Relaxed surfaces of AuO2Sr2Cl (R-3m)

Miller indices refer to the conventional cell with roughly a = 4.0 Å, c = 28.7 Å. A slab's termination, or an adsorbate's site, needn't be the most stable one. Unless it was free, the lattice is the bulk crystal's, which may come from another functional.

A (0001) slab (4 Au, 4 Cl, 8 O and 8 Sr atoms), relaxed in r2SCAN:
24
Lattice="4.0427 0 0 0 7.0022 0 0 0 34.1941" pbc="T T F"
Cl 0 0.213 7.917
Sr 2.021 5.905 9.649
Sr 0 2.206 10.026
O 0 4.609 10.226
O 2.021 1.11 10.566
Au 0 4.668 12.249
Au 2.021 1.115 12.557
O 0 4.695 14.264
O 2.021 1.148 14.557
Sr 2.021 3.529 14.896
Sr 0 6.968 15.068
Cl 0 2.424 17.091
Cl 2.021 5.745 17.103
Sr 2.021 1.201 19.126
Sr 0 4.64 19.298
O 0 0.019 19.637
O 2.021 3.474 19.93
Au 0 0.052 21.637
Au 2.021 3.501 21.945
O 0 0.057 23.628
O 2.021 3.561 23.968
Sr 2.021 5.963 24.168
Sr 0 2.264 24.545
Cl 2.021 0.954 26.277

A (0001) slab (2 Au, 2 Cl, 4 O and 4 Sr atoms), relaxed in r2SCAN with the first 6 atoms held:
12
Lattice="4.0427 0 0 -2.0214 3.5011 0 0 0 32.0761" pbc="T T F"
Au 2.021 1.167 12.399
O 2.021 1.167 14.405
Sr 0 0 14.979
Cl 0 2.334 17.097
Sr 2.021 1.167 19.215
O 0 0 19.789
Cl 0 0 7.818
Sr 0 2.334 9.456
O 2.021 1.167 10.472
Au 0 0 21.79
O 0 0 23.837
Sr 0 2.334 24.244

A (10-14) slab (5 Au, 5 Cl, 10 O and 10 Sr atoms), relaxed in r2SCAN:
30
Lattice="4.0427 0 0 0 10.4926 0 0 0 29.7274" pbc="T T F"
O 0 1.734 7.996
Sr 2.021 2.788 8.448
Cl 0 5.321 8.423
Au 0 10.414 8.739
Sr 2.021 7.593 8.855
O 0 8.545 9.553
O 2.021 3.367 10.798
Sr 0 4.366 11.587
Au 2.021 1.584 11.723
Cl 2.021 6.8 11.738
Sr 0 9.261 11.863
O 2.021 10.285 12.641
O 0 4.896 13.936
Sr 2.021 5.915 14.746
Au 0 3.115 14.864
Cl 0 8.362 14.864
Sr 2.021 0.316 14.982
O 0 1.335 15.792
O 2.021 6.438 17.087
Sr 0 7.463 17.865
Au 2.021 4.647 18.004
Cl 2.021 9.924 17.989
Sr 0 1.865 18.14
O 2.021 2.863 18.929
O 0 8.178 20.174
Sr 2.021 9.13 20.873
Au 0 6.31 20.989
Cl 0 0.91 21.304
Sr 2.021 3.442 21.279
O 0 4.497 21.732

A (10-17) slab (10 Au, 10 Cl, 20 O and 20 Sr atoms), relaxed in r2SCAN:
60
Lattice="8.0854 0 0 -2.0214 12.4515 0 0 0 28.6112" pbc="T T F"
Cl -0.013 10.355 7.611
O 0.012 6.845 7.996
O 4.043 7.196 7.992
Sr 1.922 8.134 8.206
Sr 6.173 8.112 8.23
Au 0.017 5.338 9.221
Au 4.034 5.597 9.15
Sr 2.033 2.754 10.029
Sr 6.056 2.809 10.011
Cl -0.07 0.473 10.261
Cl 4.102 0.506 10.294
O 6.055 9.35 10.331
O 2.044 9.375 10.305
O 4.027 3.952 10.362
O 0.016 3.803 10.551
Sr 0 10.6 10.633
Sr 4.053 10.49 10.955
Au 2.025 7.887 11.651
Au 6.066 7.866 11.681
Sr 4.037 5.211 12.445
Sr 0.006 5.174 12.535
O -0.008 11.64 12.85
Cl 2.063 2.768 13.024
Cl 6.022 2.771 13.002
O 2.022 6.387 12.992
O 6.063 6.363 13.02
O 4.052 11.636 13.049
Sr 0.016 0.39 13.457
Sr 4.027 0.353 13.493
Au -0.013 10.151 14.196
Au 4.056 10.158 14.415
Sr 2.037 7.505 15.119
Sr 6.048 7.468 15.154
O 0.001 1.495 15.591
O 4.042 1.471 15.62
Cl 0.042 5.087 15.609
Cl 4.001 5.09 15.587
O -0.009 8.673 15.562
O 4.05 8.669 15.761
Sr 6.058 2.683 16.077
Sr 2.027 2.647 16.166
Au 6.062 12.443 16.931
Au 2.017 12.422 16.96
Sr -0.01 9.819 17.656
Sr 4.043 9.709 17.978
O 6.048 4.054 18.06
O 2.037 3.905 18.249
Cl 1.962 7.352 18.317
Cl 6.134 7.385 18.35
O 1.999 10.934 18.307
O 6.073 10.959 18.281
Sr 0.008 5.049 18.6
Sr 4.031 5.104 18.583
Au 6.047 2.519 19.39
Au 2.03 2.26 19.461
Sr 2.121 12.175 20.405
Sr 5.956 12.197 20.381
O 2.021 0.662 20.619
O 6.052 1.013 20.615
Cl 4.056 9.954 21
